Relaxed crystal structures

Ho3Pd4Ge4 (Immm), relaxed in r2SCAN:
{"group": "Immm", "cell": {"a": 4.145, "b": 7.041, "c": 13.87}, "sites": [["Ho", "2a", 0, 0, 0], ["Ho", "4j", 0.5, 0, 0.3732], ["Pd", "8l", 0, 0.2984, 0.3244], ["Ge", "4h", 0, 0.1873, 0.5], ["Ge", "4i", 0, 0, 0.2171]]}

La3Pd4Ge4 (Immm), relaxed in r2SCAN:
{"group": "Immm", "cell": {"a": 4.364, "b": 7.118, "c": 14.599}, "sites": [["La", "2a", 0, 0, 0], ["La", "4j", 0.5, 0, 0.3708], ["Pd", "8l", 0, 0.2989, 0.3202], ["Ge", "4h", 0, 0.1856, 0.5], ["Ge", "4i", 0, 0, 0.2153]]}
